Relaxed point defects in In6SnBr8 (R-3)

Each is one defect in a periodic cell, named by the atoms that it adds and removes. Nearby atoms may have rearranged, and its site needn't be the most stable one. Unless it was free, the lattice is the bulk crystal's, which may come from another functional.

Co in place of one Sn atom (Br32CoIn24Sn3, charge +3, atomic moments summing to 3.7 μB), relaxed in HSE06:
60
Lattice="0 11.3783 6.2077 9.8539 -5.6892 6.2077 9.8539 5.6892 -6.2077" pbc="T T T"
Br 12.34 8.465 -1.671
In 7.969 3.572 -1.567
In 12.669 5.345 -1.557
Br 6.11 6.578 -1.624
Br 10.887 1.865 -1.541
In 8.866 8.295 -1.536
Br 9.851 5.63 -0.403
Co -0.001 0.001 0
Sn 9.853 0 0.001
Sn 4.927 8.534 0
Br 9.839 11.441 0.228
Br 4.94 2.805 0.347
Br 14.806 2.816 0.266
In 15.98 0.147 1.385
In 2.018 3.182 1.397
In 12.054 3.41 1.443
In 16.527 5.1 1.438
In 10.903 8.875 1.383
In 7.043 11.855 1.392
In 11.616 13.797 1.37
Br 12.025 0.035 1.483
Br 2.161 0.061 1.458
In 5.86 0.112 1.483
Br 8.751 1.864 1.495
Br 18.589 1.854 1.475
In 6.683 5.04 1.473
Br 3.788 6.467 1.507
Br 8.824 15.227 1.537
Br 13.588 6.37 1.62
Br 7.208 8.567 1.623
Br 13.476 10.638 1.619
Br 6.232 0.744 4.589
Br 12.501 2.812 4.586
Br 6.12 5.01 4.587
Br 10.881 -3.846 4.671
Br 15.921 4.911 4.701
In 13.025 6.338 4.735
Br 1.115 9.527 4.734
Br 10.955 9.515 4.714
Br 7.681 11.345 4.726
In 13.847 11.267 4.726
In 8.09 -2.416 4.839
In 12.664 -0.476 4.816
In 8.806 2.507 4.825
In 3.179 6.28 4.771
In 7.65 7.97 4.766
In 17.689 8.199 4.812
In 3.726 11.235 4.824
Br 17.544 11.32 4.75
Br 4.898 8.565 5.942
Br 14.765 8.573 5.862
Br 9.869 -0.06 5.98
Sn 4.927 2.846 6.208
Br 9.86 5.748 6.61
In 10.843 3.084 7.745
Br 13.599 4.8 7.832
In 7.043 6.036 7.765
In 11.739 7.808 7.777
Br 8.819 9.513 7.751
Br 7.371 2.916 7.879

Co in place of one Sn atom (Br32CoIn24Sn3, charge +2, atomic moments summing to 2.9 μB), relaxed in HSE06:
60
Lattice="0 11.3783 6.2077 9.8539 -5.6892 6.2077 9.8539 5.6892 -6.2077" pbc="T T T"
Br 11.245 2.369 -2.304
Br 6.21 6.473 -1.682
Br 12.445 8.564 -1.691
In 8.843 8.207 -1.484
In 7.979 3.566 -1.383
In 12.776 5.243 -1.436
Br 9.886 5.647 -0.273
Co 19.575 0.095 -0.043
Sn 4.989 8.54 0.045
Br 4.804 2.793 0.206
Br 14.82 2.881 0.209
Br 10.294 11.878 0.601
In 15.839 0.233 1.341
In 11.061 8.625 1.336
In 11.244 14.226 1.315
In 6.019 0.181 1.414
Br 18.502 1.932 1.404
In 1.893 3.326 1.356
In 16.591 5.087 1.443
Br 12.271 0.033 1.526
Br 8.568 2.07 1.544
In 12.001 3.216 1.466
In 6.517 5.047 1.499
In 6.948 11.758 1.482
Br 8.693 15.229 1.509
Br 1.893 -0.069 1.627
Br 3.672 6.334 1.578
Br 7.484 8.59 1.586
Br 13.685 10.337 1.642
Br 13.491 6.36 1.653
Br 6.331 0.556 4.49
Br 12.385 2.838 4.532
Br 10.995 9.168 4.517
Br 6.189 4.945 4.643
Br 16.023 4.939 4.606
Br 7.329 11.25 4.572
Br 17.518 11.317 4.642
Br 10.978 -3.913 4.688
In 8.085 -2.372 4.691
In 12.773 -0.376 4.7
In 8.823 2.479 4.731
In 13.74 11.208 4.679
In 13.052 6.247 4.794
In 8.03 8.089 4.776
In 17.56 8.117 4.793
In 3.172 6.085 4.857
Br 1.052 9.439 4.897
In 3.726 11.29 5.018
Br 14.762 8.59 5.934
Br 9.911 -0.125 5.957
Sn 9.864 11.476 6.028
Sn 5.029 2.722 6.174
Br 9.905 5.769 6.456
Br 3.956 8.317 7.147
In 10.979 3.142 7.592
In 11.759 8.01 7.641
In 7.097 6.004 7.661
Br 8.818 9.527 7.68
Br 7.47 2.901 7.872
Br 13.664 4.987 7.997

Co in place of one Sn atom (Br32CoIn24Sn3, charge +1), relaxed in HSE06:
60
Lattice="0 11.3783 6.2077 9.8539 -5.6892 6.2077 9.8539 5.6892 -6.2077" pbc="T T T"
Co 9.853 5.692 -6.205
Br 11.058 2.116 -1.677
Br 6.152 6.444 -1.697
Br 12.356 8.527 -1.691
In 12.634 5.35 -1.56
In 8.761 8.273 -1.555
In 8.162 3.457 -1.543
Br 9.859 5.694 -0.359
Sn 9.854 0 0
Sn 4.927 8.534 0
Br 4.896 2.849 0.287
Br 14.791 2.827 0.287
Br 9.871 11.409 0.282
Br 1.97 0.039 1.41
In 15.851 0.097 1.364
In 6.031 0.221 1.406
Br 18.682 1.701 1.391
In 11.991 3.222 1.447
In 1.998 3.293 1.37
In 6.646 5.071 1.442
In 16.505 5.123 1.408
In 10.925 8.781 1.437
In 7.022 11.728 1.409
In 11.707 13.689 1.379
Br 8.891 15.343 1.403
Br 8.563 2.138 1.565
Br 3.729 6.411 1.65
Br 13.567 6.352 1.566
Br 7.431 8.573 1.56
Br 12.285 0.021 1.657
Br 13.541 10.631 1.653
Br 6.167 0.751 4.556
Br 12.278 2.805 4.649
Br 6.14 5.029 4.641
Br 15.979 4.966 4.558
Br 11.146 9.239 4.643
Br 7.42 11.359 4.552
Br 10.814 -3.963 4.805
In 8.002 -2.306 4.831
In 12.684 -0.35 4.799
In 8.784 2.6 4.771
In 3.2 6.257 4.801
In 13.062 6.306 4.767
In 17.709 8.087 4.839
In 7.714 8.159 4.763
Br 1.022 9.682 4.818
In 13.676 11.156 4.802
In 3.854 11.285 4.843
Br 17.737 11.341 4.799
Br 9.837 -0.026 5.929
Br 14.812 8.528 5.922
Br 4.913 8.555 5.92
Sn 4.927 2.846 6.208
Br 9.85 5.685 6.566
In 11.546 7.922 7.75
In 10.947 3.106 7.764
In 7.075 6.031 7.767
Br 7.351 2.854 7.9
Br 13.555 4.934 7.906
Br 8.65 9.264 7.886

Co in place of one Sn atom (Br32CoIn24Sn3, atomic moments summing to 2.9 μB), relaxed in HSE06:
60
Lattice="0 11.3783 6.2077 9.8539 -5.6892 6.2077 9.8539 5.6892 -6.2077" pbc="T T T"
Br 11.065 2.123 -1.673
Br 6.16 6.436 -1.677
Br 12.348 8.52 -1.678
In 8.139 3.454 -1.516
In 12.653 5.323 -1.513
In 8.777 8.288 -1.51
Br 9.858 5.685 -0.323
Co -0.001 0.002 0.001
Sn 9.854 0.001 0
Sn 4.927 8.534 0
Br 14.795 2.819 0.288
Br 4.887 2.853 0.277
Br 9.876 11.415 0.275
In 15.945 0.091 1.366
In 6.012 0.211 1.381
In 1.955 3.213 1.369
In 11.986 3.224 1.426
In 6.658 5.075 1.421
In 16.529 5.117 1.395
In 10.925 8.782 1.42
In 7.023 11.752 1.39
In 11.665 13.768 1.365
Br 2.143 0.038 1.518
Br 18.58 1.831 1.512
Br 8.821 15.186 1.509
Br 8.579 2.134 1.601
Br 13.562 6.368 1.607
Br 7.411 8.559 1.606
Br 12.286 0.012 1.664
Br 3.714 6.415 1.656
Br 13.554 10.637 1.662
Br 6.154 0.743 4.546
Br 7.421 11.368 4.544
Br 12.297 2.819 4.602
Br 6.145 5.011 4.602
Br 15.994 4.964 4.552
Br 11.129 9.245 4.607
Br 10.886 -3.804 4.699
Br 1.125 9.551 4.697
Br 17.563 11.343 4.691
In 8.041 -2.386 4.843
In 12.683 -0.373 4.817
In 8.783 2.598 4.788
In 3.178 6.263 4.814
In 13.049 6.304 4.788
In 7.72 8.156 4.783
In 17.752 8.169 4.841
In 13.697 11.169 4.827
In 3.761 11.289 4.843
Br 9.831 -0.034 5.933
Br 14.819 8.526 5.932
Br 4.911 8.562 5.92
Sn 4.927 2.845 6.208
Br 9.85 5.694 6.532
In 10.93 3.092 7.719
In 7.055 6.056 7.721
In 11.569 7.926 7.725
Br 7.36 2.861 7.886
Br 13.548 4.943 7.885
Br 8.644 9.257 7.88

Co in place of one Sn atom (Br32CoIn24Sn3, charge -1, atomic moments summing to 2 μB), relaxed in HSE06:
60
Lattice="0 11.3783 6.2077 9.8539 -5.6892 6.2077 9.8539 5.6892 -6.2077" pbc="T T T"
Br 11.067 2.128 -1.663
Br 6.16 6.42 -1.664
Br 12.341 8.529 -1.668
In 8.129 3.456 -1.526
In 12.669 5.317 -1.536
In 8.765 8.287 -1.54
Br 9.865 5.682 -0.323
Co 0.001 -0.001 0
Sn 9.854 0.002 0.001
Sn 4.926 8.535 0
Br 14.781 2.821 0.238
Br 9.866 11.397 0.234
Br 4.9 2.864 0.298
In 16.077 0.089 1.315
In 1.878 3.092 1.343
In 16.554 5.08 1.34
In 7.029 11.797 1.343
In 11.585 13.894 1.331
In 5.991 0.198 1.357
In 11.988 3.21 1.412
In 6.655 5.078 1.431
In 10.908 8.777 1.388
Br 2.204 0.026 1.564
Br 18.563 1.894 1.559
Br 8.599 2.129 1.626
Br 13.561 6.374 1.61
Br 7.399 8.57 1.623
Br 8.767 15.128 1.556
Br 12.285 0 1.67
Br 3.714 6.426 1.672
Br 13.546 10.63 1.663
Br 6.16 0.749 4.546
Br 15.991 4.955 4.537
Br 7.422 11.38 4.538
Br 12.306 2.812 4.585
Br 6.146 5.006 4.599
Br 11.108 9.254 4.582
Br 17.505 11.352 4.644
Br 10.942 -3.751 4.652
Br 1.147 9.483 4.65
In 8.799 2.602 4.82
In 13.052 6.305 4.777
In 7.721 8.171 4.797
In 8.124 -2.516 4.879
In 12.678 -0.415 4.865
In 3.153 6.3 4.868
In 17.831 8.287 4.865
In 13.716 11.184 4.851
In 3.632 11.288 4.893
Br 14.808 8.518 5.909
Br 9.841 -0.018 5.975
Br 4.927 8.557 5.972
Sn 4.926 2.845 6.208
Br 9.84 5.699 6.531
In 10.941 3.093 7.746
In 7.036 6.063 7.745
In 11.576 7.923 7.735
Br 7.364 2.851 7.877
Br 13.545 4.961 7.872
Br 8.64 9.253 7.872
